Relaxed point defects in NaBC (P-6m2)

Each is one defect in a periodic cell, named by the atoms that it adds and removes. Nearby atoms may have rearranged, and its site needn't be the most stable one. Unless it was free, the lattice is the bulk crystal's, which may come from another functional.

C in place of one Na atom (B24C25Na23, charge -1, atomic moments summing to 0.9 μB), loosely relaxed in r2SCAN:
72
Lattice="-8.4179 -4.8601 0 0 -9.7202 0 -5.6119 0 8.3279" pbc="T T T"
C -7.132 -4.122 1.334
C -5.668 -11.359 2.022
B -4.253 -10.558 2.025
B -7.054 -10.541 2.032
C -7.05 -8.926 2.038
C -4.248 -8.937 2.023
B -5.642 -8.106 2.025
C -5.642 -6.496 2.039
B -4.233 -5.697 2.04
B -1.423 -5.692 2.049
C -4.252 -4.086 2.041
B -5.666 -3.269 2.045
B -2.85 -3.269 2.047
B -8.462 -12.996 2.07
C -8.449 -11.36 2.05
C -1.45 -8.946 2.122
B -8.454 -8.106 2.075
B -2.83 -8.134 2.061
C -8.473 -6.502 2.13
C -2.835 -6.505 2.051
B -7.069 -5.69 2.071
C -1.443 -4.068 2.063
C -2.845 -1.644 2.055
B -1.442 -0.834 2.095
C -7.038 -4.069 2.731
Na -9.799 -12.18 4.138
Na -2.843 -9.754 4.118
Na -8.434 -9.708 4.135
Na -5.638 -9.714 4.091
Na -7.032 -7.251 4.129
Na -4.209 -7.3 4.102
Na -2.798 -4.883 4.139
Na -4.266 -2.467 4.106
Na -9.863 -7.316 4.155
Na -7.045 -12.092 4.255
Na -8.494 -4.906 4.278
Na -5.566 -4.902 4.262
C -7.021 -8.912 6.146
C -4.215 -8.912 6.077
B -5.612 -8.119 6.148
B -4.229 -0.803 6.15
B -11.231 -12.968 6.158
C -11.23 -11.343 6.194
C -8.422 -11.338 6.247
B -9.819 -10.531 6.226
B -7.003 -10.516 6.207
C -9.829 -8.914 6.223
B -11.232 -8.099 6.222
B -8.413 -8.106 6.21
C -11.239 -6.484 6.196
C -5.618 -6.49 6.212
B -9.826 -5.681 6.232
B -4.206 -5.671 6.215
C -9.829 -4.057 6.231
C -4.217 -4.049 6.229
B -5.616 -3.234 6.241
C -5.62 -1.617 6.165
C -8.424 -6.49 6.254
B -7.015 -5.678 6.27
C -7.022 -4.051 6.307
B -8.418 -3.242 6.273
Na -12.671 -12.169 8.137
Na -11.27 -4.901 8.141
Na -9.876 -12.183 8.306
Na -11.239 -9.695 8.284
Na -8.308 -9.744 8.298
Na -6.875 -7.501 8.301
Na -9.804 -7.319 8.294
Na -12.739 -7.078 8.304
Na -8.403 -4.889 8.313
Na -5.619 -4.839 8.31
Na -6.972 -2.316 8.311

C in place of one Na atom (B24C25Na23, charge -3), loosely relaxed in r2SCAN:
72
Lattice="-8.4179 -4.8601 0 0 -9.7202 0 -5.6119 0 8.3279" pbc="T T T"
Na -7.179 -12.396 0.028
Na -4.122 -7.33 0.024
Na -5.716 -4.889 0.018
Na -2.771 -4.814 0.018
Na -4.228 -2.458 0.015
Na -1.279 -2.156 0.035
C -1.3 -8.976 1.308
C -8.392 -11.352 2.042
C -5.583 -11.365 2.037
B -7.004 -10.571 2.024
B -4.191 -10.561 2.032
B -9.782 -10.526 2.039
C -4.171 -8.954 2.018
C -9.782 -8.913 2.046
C -6.975 -8.929 2.016
B -2.692 -8.163 2.025
B -5.553 -8.139 2.022
C -5.566 -6.5 2.049
C -2.743 -6.484 2.035
B -4.142 -5.688 2.046
B -8.432 -13.025 2.077
B -8.365 -8.086 2.056
C -8.356 -6.497 2.138
B -6.967 -5.696 2.105
B -9.769 -5.62 2.079
C -6.97 -4.088 2.142
C -4.174 -4.07 2.066
B -5.602 -3.282 2.081
B -2.766 -3.223 2.05
C -2.785 -1.632 2.059
C -9.797 -13.789 2.773
Na -4.099 -7.349 4.045
Na -7.063 -12.197 4.089
Na -5.613 -9.755 4.06
Na -8.401 -9.698 4.069
Na -6.944 -7.313 4.093
Na -9.792 -7.22 4.093
Na -5.548 -4.903 4.129
Na -2.766 -4.831 4.1
Na -4.219 -2.456 4.105
Na -9.805 -12.073 4.221
Na -8.317 -4.912 4.248
Na -2.862 -0.073 4.22
B -7 -10.522 6.148
C -7.014 -8.912 6.069
B -5.603 -8.126 6.15
C -5.617 -1.628 6.146
B -11.224 -12.973 6.243
C -11.226 -11.348 6.226
C -8.41 -11.343 6.21
B -9.817 -10.535 6.21
C -9.821 -8.917 6.189
C -4.209 -8.923 6.169
B -11.217 -8.101 6.224
B -8.406 -8.107 6.162
C -8.41 -6.486 6.233
C -5.608 -6.494 6.19
B -7 -5.67 6.229
B -4.202 -5.686 6.217
C -4.205 -4.058 6.218
B -5.606 -3.239 6.208
B -4.225 -0.815 6.211
C -11.23 -6.485 6.251
B -9.813 -5.677 6.276
C -9.824 -4.06 6.317
C -7.011 -4.048 6.254
B -8.413 -3.243 6.272
Na -8.412 -9.762 8.175
Na -6.956 -7.283 8.181
Na -11.247 -9.771 8.309
Na -14.013 -9.691 8.318
Na -12.649 -7.187 8.327

C in place of one Na atom (B24C25Na23, charge -2, atomic moments summing to 0.5 μB), relaxed in r2SCAN:
72
Lattice="-8.4179 -4.8601 0 0 -9.7202 0 -5.6119 0 8.3279" pbc="T T T"
Na -7.167 -12.377 0.014
Na -5.719 -4.885 0.005
Na -2.773 -4.831 0.002
Na -4.228 -2.46 0.005
C -1.274 -8.97 1.32
C -5.58 -11.362 2.039
C -8.387 -11.348 2.04
B -6.999 -10.566 2.024
B -4.191 -10.563 2.034
B -9.778 -10.533 2.039
C -9.784 -8.915 2.047
C -6.974 -8.924 2.02
C -4.163 -8.948 2.017
B -2.738 -8.152 2.037
B -5.562 -8.13 2.021
C -2.751 -6.49 2.04
B -4.148 -5.689 2.048
B -8.408 -13.013 2.075
B -8.366 -8.092 2.059
C -8.364 -6.495 2.123
C -5.571 -6.5 2.051
B -9.783 -5.661 2.077
B -6.969 -5.686 2.098
C -6.963 -4.079 2.141
C -4.168 -4.068 2.065
B -5.594 -3.277 2.08
B -2.766 -3.236 2.053
C -2.781 -1.625 2.054
C -9.78 -13.781 2.747
Na -7.057 -12.187 4.099
Na -5.607 -9.756 4.074
Na -8.401 -9.707 4.086
Na -6.956 -7.313 4.106
Na -4.122 -7.339 4.087
Na -9.796 -7.238 4.12
Na -5.555 -4.888 4.142
Na -2.78 -4.843 4.124
Na -4.219 -2.454 4.119
Na -9.799 -12.083 4.233
Na -11.268 -4.925 4.235
Na -8.322 -4.897 4.262
B -6.997 -10.527 6.147
C -7.014 -8.917 6.078
B -5.605 -8.126 6.146
C -5.612 -1.627 6.149
B -11.224 -12.975 6.244
C -11.225 -11.351 6.227
C -8.413 -11.342 6.214
B -9.818 -10.533 6.215
C -9.82 -8.915 6.193
C -4.212 -8.921 6.171
B -11.219 -8.104 6.225
B -8.402 -8.106 6.158
C -11.228 -6.488 6.247
C -8.415 -6.485 6.229
C -5.605 -6.493 6.192
B -6.998 -5.675 6.229
B -4.2 -5.685 6.22
C -4.209 -4.058 6.219
B -5.608 -3.238 6.208
B -4.222 -0.812 6.204
B -9.816 -5.673 6.274
C -9.82 -4.057 6.308
C -7.01 -4.054 6.255
B -8.407 -3.241 6.272
Na -8.393 -9.762 8.159
Na -6.953 -7.288 8.167
Na -11.245 -9.767 8.301
Na -14.007 -9.692 8.307
Na -9.753 -7.33 8.318
Na -12.656 -7.185 8.306
Na -6.897 -2.192 8.324

Na in place of one C atom (B24C23Na25, charge +1), loosely relaxed in r2SCAN:
72
Lattice="-8.4179 -4.8601 0 0 -9.7202 0 -5.6119 0 8.3279" pbc="T T T"
B -7.052 -6.447 2.043
B -5.238 -2.943 2.046
B -8.651 -12.783 2.06
C -8.47 -11.277 2.063
C -5.608 -11.236 2.062
B -7.04 -10.49 2.061
B -4.174 -10.468 2.062
C -7.042 -8.916 2.068
C -4.208 -8.902 2.06
C -1.429 -8.885 2.065
B -8.459 -8.151 2.066
B -5.601 -8.16 2.059
B -2.824 -8.05 2.072
C -8.497 -6.517 2.068
C -5.59 -6.542 2.062
C -2.838 -6.456 2.069
B -4.231 -5.658 2.06
B -1.451 -5.63 2.069
C -4.21 -4.032 2.069
C -1.442 -4.032 2.073
B -2.79 -3.188 2.067
C -2.811 -1.589 2.07
B -1.435 -0.787 2.07
Na -6.837 -4.425 2.178
Na -9.822 -12.129 4.189
Na -7.03 -12.076 4.185
Na -8.434 -9.712 4.175
Na -5.603 -9.715 4.18
Na -2.815 -9.695 4.169
Na -9.826 -7.29 4.177
Na -4.198 -7.285 4.163
Na -8.495 -4.871 4.233
Na -2.807 -4.858 4.157
Na -4.188 -2.397 4.243
Na -7.018 -7.339 4.305
Na -5.531 -4.889 4.292
B -11.224 -12.949 6.216
C -11.223 -11.329 6.226
C -8.418 -11.333 6.227
B -12.614 -10.526 6.234
B -9.813 -10.518 6.225
B -7.015 -10.525 6.228
C -9.817 -8.904 6.231
C -7.012 -8.909 6.241
C -4.206 -8.902 6.212
B -11.208 -8.097 6.225
B -8.411 -8.098 6.241
B -5.598 -8.094 6.238
C -11.219 -6.472 6.226
C -8.416 -6.476 6.24
C -5.609 -6.476 6.242
B -9.813 -5.666 6.23
B -7.011 -5.662 6.243
C -9.825 -4.04 6.229
C -7.014 -4.04 6.242
C -4.201 -4.045 6.229
B -8.416 -3.235 6.232
B -5.616 -3.238 6.234
C -5.614 -1.614 6.227
B -4.205 -0.801 6.226
Na -12.629 -7.341 8.143
Na -9.795 -12.11 8.203
Na -11.179 -4.871 8.212
Na -12.633 -12.105 8.288
Na -11.221 -9.721 8.274
Na -8.416 -9.696 8.293
Na -5.657 -9.737 8.262
Na -9.807 -7.279 8.295
Na -7.016 -7.279 8.269
Na -5.633 -4.866 8.292
Na -8.42 -4.844 8.303
Na -7.023 -2.424 8.287

Na in place of one C atom (B24C23Na25, charge +3), loosely relaxed in r2SCAN:
72
Lattice="-8.4179 -4.8601 0 0 -9.7202 0 -5.6119 0 8.3279" pbc="T T T"
Na -7.045 -4.073 1.358
C -8.447 -11.286 2.077
C -5.583 -11.295 2.088
B -7.009 -10.505 2.093
B -4.154 -10.496 2.079
C -7.009 -8.938 2.075
C -4.204 -8.913 2.082
C -1.447 -8.908 2.072
B -5.589 -8.155 2.079
B -8.406 -8.149 2.065
B -2.842 -8.07 2.071
C -8.438 -6.513 2.074
C -5.58 -6.534 2.085
C -2.829 -6.46 2.07
B -4.184 -5.677 2.094
B -1.437 -5.628 2.066
C -4.153 -4.039 2.086
C -1.401 -4.038 2.061
B -2.741 -3.213 2.071
C -2.774 -1.6 2.076
B -1.413 -0.816 2.088
B -8.816 -12.722 2.184
B -7.006 -6.134 2.184
B -5.231 -3.019 2.175
Na -11.228 -9.698 4.2
Na -8.432 -9.736 4.201
Na -5.598 -9.728 4.226
Na -9.8 -7.296 4.198
Na -4.221 -7.295 4.226
Na -8.408 -4.859 4.186
Na -5.615 -4.851 4.184
Na -11.223 -4.848 4.225
Na -7.012 -2.437 4.183
Na -9.872 -12.123 4.299
Na -7.009 -7.348 4.298
Na -4.164 -2.402 4.29
C -11.232 -11.337 6.232
C -8.431 -11.347 6.236
B -9.825 -10.525 6.232
B -7.034 -10.544 6.219
C -9.829 -8.913 6.23
C -7.028 -8.919 6.233
B -11.221 -8.103 6.233
B -8.423 -8.107 6.233
C -11.224 -6.486 6.239
C -8.422 -6.487 6.233
C -5.621 -6.476 6.232
B -9.806 -5.678 6.22
B -7.016 -5.667 6.228
B -4.211 -5.654 6.222
C -9.825 -4.054 6.224
C -7.02 -4.053 6.235
C -4.217 -4.049 6.236
B -8.416 -3.246 6.226
B -5.619 -3.242 6.229
C -5.625 -1.626 6.227
B -11.223 -12.959 6.277
B -5.619 -8.098 6.278
B -12.628 -5.679 6.279
C -12.636 -13.774 6.366
Na -9.791 -12.134 8.241
Na -12.625 -11.939 8.171
Na -5.806 -9.833 8.159
Na -12.621 -7.33 8.239
Na -7.049 -7.27 8.237
Na -11.035 -4.961 8.171
Na -11.2 -9.697 8.271
Na -8.454 -9.715 8.265
Na -9.81 -7.325 8.264
Na -8.381 -4.851 8.264
Na -5.631 -4.838 8.264
Na -7.026 -2.464 8.265

Na in place of one C atom (B24C23Na25, charge +5, atomic moments summing to 1.3 μB), loosely relaxed in r2SCAN:
72
Lattice="-8.4179 -4.8601 0 0 -9.7202 0 -5.6119 0 8.3279" pbc="T T T"
B -8.987 -12.615 2.079
C -8.435 -11.274 2.079
C -5.58 -11.29 2.083
B -6.997 -10.507 2.08
B -4.139 -10.492 2.085
C -9.806 -8.895 2.069
C -6.997 -8.947 2.08
C -4.192 -8.91 2.09
C -1.444 -8.915 2.081
B -8.395 -8.164 2.075
B -5.581 -8.167 2.085
B -2.853 -8.056 2.084
C -8.438 -6.507 2.08
C -5.56 -6.53 2.081
C -2.828 -6.45 2.078
B -6.996 -6.31 2.079
B -4.176 -5.668 2.077
B -1.445 -5.615 2.074
Na -7.141 -4.102 2.089
C -4.143 -4.044 2.077
B -2.729 -3.207 2.074
B -5.161 -2.982 2.079
C -2.762 -1.597 2.079
B -1.406 -0.816 2.079
Na -7.01 -12.068 4.249
Na -11.209 -9.701 4.203
Na -8.431 -9.72 4.208
Na -5.589 -9.719 4.216
Na -9.816 -7.309 4.202
Na -4.213 -7.3 4.223
Na -11.234 -4.852 4.221
Na -5.534 -4.896 4.243
Na -9.878 -12.116 4.307
Na -7.009 -7.353 4.3
Na -8.499 -4.903 4.275
Na -4.167 -2.406 4.273
C -8.439 -11.344 6.239
B -12.604 -10.525 6.243
B -9.803 -10.52 6.247
B -7.005 -10.528 6.241
C -9.843 -8.915 6.244
C -7.038 -8.918 6.249
B -11.202 -8.101 6.241
B -8.409 -8.106 6.242
C -11.24 -6.486 6.249
C -8.443 -6.49 6.237
C -5.634 -6.484 6.243
B -9.805 -5.674 6.247
B -6.999 -5.666 6.22
C -9.846 -4.055 6.246
C -7.034 -4.053 6.194
C -4.226 -4.057 6.237
B -8.403 -3.238 6.224
B -5.595 -3.239 6.221
C -5.634 -1.625 6.243
C -12.648 -13.777 6.291
B -11.212 -12.958 6.266
C -11.244 -11.341 6.251
B -5.593 -8.097 6.266
B -12.608 -5.671 6.263
Na -12.618 -12.068 8.241
Na -9.778 -12.133 8.215
Na -5.686 -9.77 8.215
Na -12.623 -7.354 8.186
Na -7.07 -7.255 8.181
Na -11.154 -4.898 8.245
Na -11.199 -9.721 8.285
Na -8.428 -9.711 8.281
Na -9.827 -7.305 8.279
Na -5.62 -4.859 8.265
Na -8.406 -4.845 8.267
Na -7.01 -2.445 8.269

Na in place of one C atom (B24C23Na25, charge +2, atomic moments summing to 0.4 μB), loosely relaxed in r2SCAN:
72
Lattice="-8.4179 -4.8601 0 0 -9.7202 0 -5.6119 0 8.3279" pbc="T T T"
B -8.657 -12.771 2.06
C -8.473 -11.271 2.065
C -5.601 -11.235 2.065
B -7.04 -10.484 2.069
B -4.17 -10.462 2.068
C -7.034 -8.917 2.069
C -4.204 -8.898 2.066
C -1.432 -8.876 2.068
B -8.454 -8.151 2.067
B -5.594 -8.161 2.067
B -2.828 -8.049 2.068
C -8.49 -6.515 2.069
B -7.047 -6.48 2.054
C -5.59 -6.544 2.064
C -2.836 -6.449 2.068
B -4.216 -5.655 2.064
B -1.448 -5.617 2.068
Na -6.853 -4.445 2.14
C -4.205 -4.017 2.067
C -1.438 -4.025 2.067
B -2.781 -3.187 2.069
B -5.245 -2.942 2.054
C -2.803 -1.581 2.069
B -1.436 -0.781 2.069
Na -11.235 -14.551 4.185
Na -9.828 -12.127 4.205
Na -7.027 -12.077 4.19
Na -11.217 -9.712 4.176
Na -8.438 -9.714 4.188
Na -5.601 -9.715 4.194
Na -9.827 -7.292 4.187
Na -4.195 -7.289 4.183
Na -8.489 -4.868 4.244
Na -7.018 -7.342 4.318
Na -5.532 -4.885 4.297
Na -4.183 -2.395 4.251
B -11.224 -12.949 6.228
C -11.225 -11.331 6.228
C -8.42 -11.337 6.229
B -12.618 -10.53 6.238
B -9.815 -10.522 6.227
B -7.018 -10.524 6.233
C -9.824 -8.908 6.231
C -7.017 -8.909 6.241
C -4.209 -8.906 6.233
B -11.213 -8.099 6.224
B -8.419 -8.102 6.242
B -5.602 -8.096 6.244
C -11.222 -6.474 6.226
C -8.421 -6.481 6.24
C -5.615 -6.479 6.241
B -9.814 -5.669 6.233
B -7.015 -5.664 6.235
C -9.828 -4.044 6.229
C -7.018 -4.043 6.222
C -4.205 -4.05 6.228
B -8.418 -3.236 6.221
B -5.614 -3.238 6.223
C -5.619 -1.617 6.229
B -4.208 -0.803 6.231
Na -12.627 -7.345 8.134
Na -9.791 -12.112 8.204
Na -5.665 -9.727 8.238
Na -11.167 -4.869 8.191
Na -12.629 -12.094 8.277
Na -11.217 -9.72 8.269
Na -8.425 -9.697 8.279
Na -9.816 -7.29 8.276
Na -7.021 -7.275 8.258
Na -5.625 -4.864 8.273
Na -8.415 -4.847 8.282
Na -7.017 -2.43 8.27

Na in place of one C atom (B24C23Na25, charge +4, atomic moments summing to 0.5 μB), loosely relaxed in r2SCAN:
72
Lattice="-8.4179 -4.8601 0 0 -9.7202 0 -5.6119 0 8.3279" pbc="T T T"
B -8.98 -12.615 2.079
C -8.431 -11.27 2.08
C -5.577 -11.286 2.082
B -6.995 -10.504 2.082
B -4.138 -10.486 2.084
C -9.806 -8.896 2.069
C -6.998 -8.943 2.081
C -4.187 -8.905 2.09
C -1.438 -8.915 2.079
B -8.397 -8.162 2.076
B -5.58 -8.167 2.082
B -2.846 -8.054 2.083
C -8.437 -6.506 2.08
C -5.556 -6.531 2.079
C -2.828 -6.448 2.077
B -6.994 -6.313 2.076
B -4.176 -5.665 2.079
B -1.443 -5.617 2.074
Na -7.136 -4.106 2.089
C -4.141 -4.042 2.076
B -2.727 -3.205 2.074
B -5.159 -2.98 2.078
C -2.763 -1.595 2.079
B -1.406 -0.816 2.082
Na -11.211 -9.706 4.228
Na -8.427 -9.72 4.232
Na -5.592 -9.717 4.24
Na -9.818 -7.307 4.229
Na -4.212 -7.301 4.241
Na -11.235 -4.852 4.241
Na -9.87 -12.12 4.321
Na -7.002 -12.067 4.273
Na -7.01 -7.35 4.318
Na -8.499 -4.905 4.295
Na -5.534 -4.899 4.269
Na -4.17 -2.407 4.295
C -11.232 -11.341 6.246
C -8.426 -11.341 6.241
B -12.623 -10.53 6.243
B -9.824 -10.525 6.245
B -7.022 -10.532 6.243
C -9.829 -8.915 6.244
C -7.028 -8.917 6.247
B -11.219 -8.108 6.243
B -8.429 -8.107 6.244
C -11.23 -6.486 6.246
C -8.43 -6.486 6.241
C -5.618 -6.484 6.243
B -9.827 -5.678 6.245
B -7.016 -5.674 6.22
C -9.829 -4.054 6.242
C -7.021 -4.054 6.186
C -4.213 -4.056 6.241
B -8.42 -3.24 6.221
B -5.613 -3.244 6.222
C -5.619 -1.625 6.245
C -12.635 -13.772 6.298
B -11.227 -12.963 6.265
B -5.615 -8.102 6.266
B -12.628 -5.674 6.265
Na -12.622 -12.068 8.218
Na -9.782 -12.132 8.192
Na -5.685 -9.77 8.194
Na -12.62 -7.348 8.17
Na -7.063 -7.258 8.167
Na -11.148 -4.891 8.219
Na -5.619 -4.86 8.246
Na -8.405 -4.844 8.246
Na -7.011 -2.446 8.248
Na -11.205 -9.718 8.261
Na -8.428 -9.714 8.258
Na -9.824 -7.301 8.255

One Na vacancy (B52C52Na51, charge -1), relaxed in r2SCAN:
155
Lattice="9.8209 7.2901 0 0 9.7202 -8.3279 -1.403 2.43 12.4919" pbc="T T T"
C -0.001 8.102 -6.178
B 1.387 8.918 -6.204
C 1.401 10.528 -6.181
C 4.206 10.532 -6.245
B 2.797 11.337 -6.227
C 5.612 12.962 -6.248
B 7.018 13.775 -6.248
C 7.021 15.393 -6.24
B 8.43 16.209 -6.206
Na 0.002 4.859 -4.162
Na 2.808 9.715 -4.152
Na 5.612 9.719 -4.171
Na 4.211 12.149 -4.166
Na 7.019 12.15 -4.168
Na 5.614 14.579 -4.168
Na 8.414 14.581 -4.153
Na 1.401 7.286 -4.149
Na -0.002 9.722 -4.138
C 0.001 3.232 -2.09
B 1.402 4.041 -2.079
C 1.404 5.666 -2.074
C 4.212 5.669 -2.077
B 0.001 6.477 -2.072
B 2.807 6.476 -2.072
C 0.002 8.098 -2.067
C 2.808 8.097 -2.071
C 5.615 8.099 -2.085
B 1.405 8.908 -2.069
B 4.212 8.907 -2.077
B 7.023 8.904 -2.105
C 1.407 10.53 -2.073
C 4.213 10.529 -2.079
C 7.018 10.526 -2.088
B 0.002 11.341 -2.083
B 2.809 11.34 -2.079
B 5.617 11.338 -2.082
B 8.42 11.331 -2.081
C 2.81 12.962 -2.084
C 5.615 12.96 -2.08
C 8.421 12.956 -2.077
B 4.212 13.771 -2.082
B 7.018 13.767 -2.077
C 7.016 15.389 -2.077
B 8.419 16.199 -2.074
Na 1.323 2.289 -0.002
Na -0.001 4.831 0.002
Na 2.794 4.833 0.003
Na 5.628 4.868 0.001
Na 1.411 7.28 0.009
Na 4.239 7.279 0.005
Na 7.175 7.29 0
Na 8.499 9.573 -0.003
Na 0.006 9.715 -0.003
Na 2.813 9.716 0.009
Na 5.643 9.701 -0.001
Na 1.411 12.149 -0.007
Na 4.214 12.144 0.002
Na 7.034 12.121 0.001
Na 5.612 14.571 0.004
Na 8.42 14.575 0.005
Na 7.008 17.005 -0.004
B -0.016 11.348 2.044
C 8.418 17.823 2.019
B -0.001 1.603 2.119
C -0.001 3.233 2.084
C 2.805 3.239 2.083
B 1.4 4.043 2.079
B 4.207 4.051 2.08
C 1.403 5.668 2.082
C 4.21 5.671 2.081
B -0.001 6.481 2.081
B 2.804 6.48 2.082
B 5.618 6.482 2.08
C -0.001 8.102 2.083
C 2.805 8.101 2.085
C 5.614 8.099 2.084
C 8.421 8.099 2.145
B 1.396 8.915 2.087
B 4.208 8.909 2.083
B 7.021 8.904 2.099
C 1.397 10.534 2.08
C 4.208 10.53 2.083
C 7.017 10.526 2.08
B 2.798 11.342 2.085
B 5.612 11.337 2.08
B 8.417 11.333 2.076
C 2.805 12.961 2.079
C 5.612 12.959 2.081
C 8.42 12.959 2.078
B 4.208 13.771 2.082
B 7.015 13.77 2.08
C 4.21 15.392 2.083
C 7.017 15.391 2.08
B 5.617 16.204 2.084
B 8.417 16.209 2.064
Na 1.405 2.438 4.166
Na -0.003 4.863 4.153
Na 2.807 4.87 4.159
Na 1.386 7.319 4.162
Na 4.205 7.295 4.162
Na 7.008 7.287 4.171
Na 2.781 9.737 4.164
Na 5.604 9.726 4.158
Na 8.414 9.726 4.166
Na -0.086 9.864 4.165
Na 1.24 12.153 4.164
Na 4.178 12.161 4.159
Na 7.007 12.161 4.155
Na 2.784 14.569 4.163
Na 5.623 14.607 4.161
Na 8.419 14.614 4.161
Na 7.097 17.149 4.164
C 0.002 3.242 6.236
B 1.404 4.052 6.24
C 1.405 5.673 6.241
C 4.21 5.672 6.245
B -0.001 6.484 6.241
B 2.805 6.484 6.243
B 5.613 6.48 6.246
C -0.001 8.103 6.25
C 2.804 8.104 6.245
C 5.611 8.101 6.242
C 8.419 8.1 6.246
B 1.395 8.917 6.246
B 4.206 8.912 6.241
B 7.014 8.91 6.239
C 4.206 10.532 6.239
C 7.014 10.531 6.231
B 2.797 11.344 6.243
B 5.609 11.342 6.234
B 8.417 11.342 6.233
C 5.611 12.962 6.236
C 8.419 12.963 6.237
B 4.206 13.772 6.241
B 7.014 13.774 6.239
C 7.016 15.393 6.248
C 1.397 10.535 6.254
B 8.417 16.209 6.267
Na 0.002 4.861 8.318
Na 2.808 4.861 8.328
Na 1.4 7.291 8.332
Na 4.207 7.293 8.331
Na 2.803 9.72 8.329
Na 5.609 9.722 8.315
Na 8.419 9.717 8.302
Na 7.02 12.155 8.314
C -0.002 3.238 10.344
C 7.017 10.528 10.342
B 1.395 4.045 10.39
C 1.402 5.667 10.407
B 2.805 6.478 10.413
C 5.618 8.102 10.404
B 4.215 8.911 10.412
B 7.028 8.917 10.37
B 8.417 11.322 10.368
